Relaxed structures from a DFT study of the reaction H* + H* → H2(g) (recombinative desorption) at the two atoms of one dimer (Si-H and Si-H) on otherwise clean Si(001)-2×1, with one Ge atom in the nearest like top site that isn't bonded to the site

They can include metastable forms and reference structures, such as a clean host or a free molecule. Learned potentials proposed many of the starting structures, and made any amorphous part.

A slab (GeH34Si111), relaxed in r2SCAN+rVV10 with the first 64 atoms held:
146
Lattice="15.3748 0 0 0 15.3748 0 0 0 22.5" pbc="T T F"
H 1.922 0.789 6
H 5.766 0.789 6
H 9.609 0.789 6
H 13.453 0.789 6
H 1.922 3.055 6
H 5.766 3.055 6
H 9.609 3.055 6
H 13.453 3.055 6
H 1.922 4.633 6
H 5.766 4.633 6
H 9.609 4.633 6
H 13.453 4.633 6
H 1.922 6.899 6
H 5.766 6.899 6
H 9.609 6.899 6
H 13.453 6.899 6
H 1.922 8.476 6
H 5.766 8.476 6
H 9.609 8.476 6
H 13.453 8.476 6
H 1.922 10.742 6
H 5.766 10.742 6
H 9.609 10.742 6
H 13.453 10.742 6
H 1.922 12.32 6
H 5.766 12.32 6
H 9.609 12.32 6
H 13.453 12.32 6
H 1.922 14.586 6
H 5.766 14.586 6
H 9.609 14.586 6
H 13.453 14.586 6
Si 1.922 1.922 6.968
Si 5.766 1.922 6.968
Si 9.609 1.922 6.968
Si 13.453 1.922 6.968
Si 1.922 5.766 6.968
Si 5.766 5.766 6.968
Si 9.609 5.766 6.968
Si 13.453 5.766 6.968
Si 1.922 9.609 6.968
Si 5.766 9.609 6.968
Si 9.609 9.609 6.968
Si 13.453 9.609 6.968
Si 1.922 13.453 6.968
Si 5.766 13.453 6.968
Si 9.609 13.453 6.968
Si 13.453 13.453 6.968
Si 0 1.922 8.327
Si 3.844 1.922 8.327
Si 7.687 1.922 8.327
Si 11.531 1.922 8.327
Si 0 5.766 8.327
Si 3.844 5.766 8.327
Si 7.687 5.766 8.327
Si 11.531 5.766 8.327
Si 0 9.609 8.327
Si 3.844 9.609 8.327
Si 7.687 9.609 8.327
Si 11.531 9.609 8.327
Si 0 13.453 8.327
Si 3.844 13.453 8.327
Si 7.687 13.453 8.327
Si 11.531 13.453 8.327
Si 3.86 0 9.686
Si 7.624 0.001 9.683
Si 11.546 0 9.687
Si 15.311 0 9.681
Si 3.905 3.842 9.68
Si 7.674 3.842 9.686
Si 11.588 3.844 9.689
Si 15.354 3.843 9.686
Si 3.86 7.688 9.684
Si 7.631 7.687 9.68
Si 11.559 7.687 9.679
Si 15.312 7.688 9.681
Si 3.903 11.533 9.678
Si 7.673 11.532 9.685
Si 11.589 11.53 9.687
Si 15.354 11.531 9.686
Si 1.889 0 10.941
Si 9.576 0 10.945
Si 1.951 3.843 10.938
Si 1.891 7.687 10.94
Si 9.592 7.686 10.929
Si 1.951 11.532 10.938
Si 9.633 3.848 10.959
Si 9.634 11.526 10.955
Si 13.426 -0.001 11.141
Si 5.793 3.837 11.135
Si 13.478 3.846 11.146
Si 5.742 7.688 11.132
Si 13.432 7.689 11.142
Si 5.79 11.537 11.131
Si 13.478 11.53 11.145
Si 5.737 15.373 11.142
Si 1.923 1.923 12.266
Si 9.613 1.919 12.282
Si 1.923 5.764 12.266
Si 9.646 5.778 12.265
Si 1.923 9.611 12.264
Si 9.645 9.595 12.26
Si 1.922 13.452 12.267
Si 9.608 13.454 12.276
Si 5.754 5.763 12.533
Si 5.754 9.614 12.531
Si 5.765 1.919 12.553
Si 13.456 1.918 12.551
Si 13.448 5.768 12.552
Si 13.447 9.611 12.554
Si 5.766 13.45 12.55
Si 13.455 13.455 12.551
Si 7.795 5.828 13.749
Si 0.11 1.814 13.804
Si 7.79 1.774 13.807
Si 3.738 2.031 13.802
Si 11.437 2.027 13.817
Si 3.737 5.656 13.801
Si 11.419 5.716 13.802
Si 0.105 5.872 13.798
Si 0.107 9.502 13.797
Si 7.796 9.575 13.752
Si 3.737 9.721 13.8
Si 11.413 9.662 13.799
Si 3.739 13.342 13.801
Si 11.427 13.361 13.807
Si 0.109 13.559 13.805
Si 7.79 13.563 13.812
Si 2.862 -0.001 14.537
Si 10.53 0.007 14.546
Si 0.991 3.845 14.536
Si 2.858 7.688 14.532
Si 0.994 11.528 14.536
Si 8.722 11.562 14.533
Ge 8.714 3.809 14.619
Si 8.473 7.7 15.006
Si 10.877 7.69 14.982
Si 10.932 11.519 15.225
Si 0.64 -0.001 15.259
Si 3.217 3.843 15.263
Si 11.008 3.868 15.264
Si 0.635 7.687 15.252
Si 3.219 11.531 15.265
Si 8.304 15.361 15.277
H 7.895 7.7 16.38
H 11.375 7.692 16.388

A slab (GeH34Si111), relaxed in r2SCAN+rVV10 with the first 64 atoms held:
146
Lattice="15.3748 0 0 0 15.3748 0 0 0 22.5" pbc="T T F"
H 1.922 0.789 6
H 5.766 0.789 6
H 9.609 0.789 6
H 13.453 0.789 6
H 1.922 3.055 6
H 5.766 3.055 6
H 9.609 3.055 6
H 13.453 3.055 6
H 1.922 4.633 6
H 5.766 4.633 6
H 9.609 4.633 6
H 13.453 4.633 6
H 1.922 6.899 6
H 5.766 6.899 6
H 9.609 6.899 6
H 13.453 6.899 6
H 1.922 8.476 6
H 5.766 8.476 6
H 9.609 8.476 6
H 13.453 8.476 6
H 1.922 10.742 6
H 5.766 10.742 6
H 9.609 10.742 6
H 13.453 10.742 6
H 1.922 12.32 6
H 5.766 12.32 6
H 9.609 12.32 6
H 13.453 12.32 6
H 1.922 14.586 6
H 5.766 14.586 6
H 9.609 14.586 6
H 13.453 14.586 6
Si 1.922 1.922 6.968
Si 5.766 1.922 6.968
Si 9.609 1.922 6.968
Si 13.453 1.922 6.968
Si 1.922 5.766 6.968
Si 5.766 5.766 6.968
Si 9.609 5.766 6.968
Si 13.453 5.766 6.968
Si 1.922 9.609 6.968
Si 5.766 9.609 6.968
Si 9.609 9.609 6.968
Si 13.453 9.609 6.968
Si 1.922 13.453 6.968
Si 5.766 13.453 6.968
Si 9.609 13.453 6.968
Si 13.453 13.453 6.968
Si 0 1.922 8.327
Si 3.844 1.922 8.327
Si 7.687 1.922 8.327
Si 11.531 1.922 8.327
Si 0 5.766 8.327
Si 3.844 5.766 8.327
Si 7.687 5.766 8.327
Si 11.531 5.766 8.327
Si 0 9.609 8.327
Si 3.844 9.609 8.327
Si 7.687 9.609 8.327
Si 11.531 9.609 8.327
Si 0 13.453 8.327
Si 3.844 13.453 8.327
Si 7.687 13.453 8.327
Si 11.531 13.453 8.327
Si 3.908 -0.001 9.68
Si 7.675 0.002 9.691
Si 11.592 0.001 9.685
Si 15.358 0 9.686
Si 3.865 3.843 9.686
Si 7.628 3.844 9.686
Si 11.546 3.842 9.684
Si 15.316 3.842 9.677
Si 3.907 7.688 9.68
Si 7.661 7.686 9.681
Si 11.587 7.686 9.68
Si 15.36 7.688 9.684
Si 3.863 11.531 9.685
Si 7.628 11.53 9.687
Si 11.545 11.532 9.686
Si 15.314 11.533 9.679
Si 1.954 -0.001 10.939
Si 1.893 3.843 10.937
Si 1.954 7.688 10.94
Si 9.629 7.682 10.934
Si 1.892 11.532 10.938
Si 9.644 0.011 10.957
Si 9.584 3.849 10.951
Si 9.583 11.528 10.955
Si 5.792 -0.001 11.14
Si 5.74 3.845 11.146
Si 13.43 3.837 11.129
Si 5.786 7.686 11.142
Si 13.477 7.689 11.131
Si 5.739 11.529 11.144
Si 13.426 11.538 11.133
Si 13.48 15.373 11.142
Si 1.919 1.922 12.265
Si 9.602 1.936 12.292
Si 1.921 5.764 12.264
Si 9.568 5.769 12.266
Si 1.921 9.611 12.266
Si 9.574 9.597 12.261
Si 1.919 13.452 12.266
Si 9.607 13.456 12.279
Si 5.762 1.917 12.549
Si 13.455 1.922 12.546
Si 13.467 5.76 12.525
Si 13.463 9.614 12.533
Si 5.773 5.766 12.554
Si 5.771 9.609 12.553
Si 5.761 13.453 12.55
Si 13.45 13.452 12.554
Si 11.429 5.792 13.749
Si 3.734 1.815 13.801
Si 11.438 1.817 13.819
Si 0.106 2.029 13.802
Si 7.777 2.019 13.819
Si 0.106 5.653 13.798
Si 7.799 5.71 13.804
Si 3.739 5.871 13.796
Si 3.739 9.503 13.799
Si 11.422 9.568 13.756
Si 0.106 9.719 13.8
Si 7.804 9.659 13.798
Si 0.105 13.344 13.803
Si 7.784 13.35 13.81
Si 3.732 13.56 13.803
Si 11.424 13.568 13.817
Si 0.987 -0.001 14.537
Si 8.673 0 14.534
Si 2.847 3.845 14.531
Si 0.985 7.686 14.53
Si 2.85 11.529 14.536
Si 10.494 11.562 14.54
Si 10.508 3.81 14.559
Si 8.34 7.683 14.973
Si 10.743 7.677 14.997
Si 8.282 11.51 15.227
Si 3.21 0.001 15.261
Si 10.899 0.005 15.267
Si 0.623 3.842 15.264
Si 3.208 7.686 15.252
Si 0.625 11.53 15.265
Ge 8.23 3.862 15.386
H 7.845 7.685 16.381
H 11.318 7.675 16.373
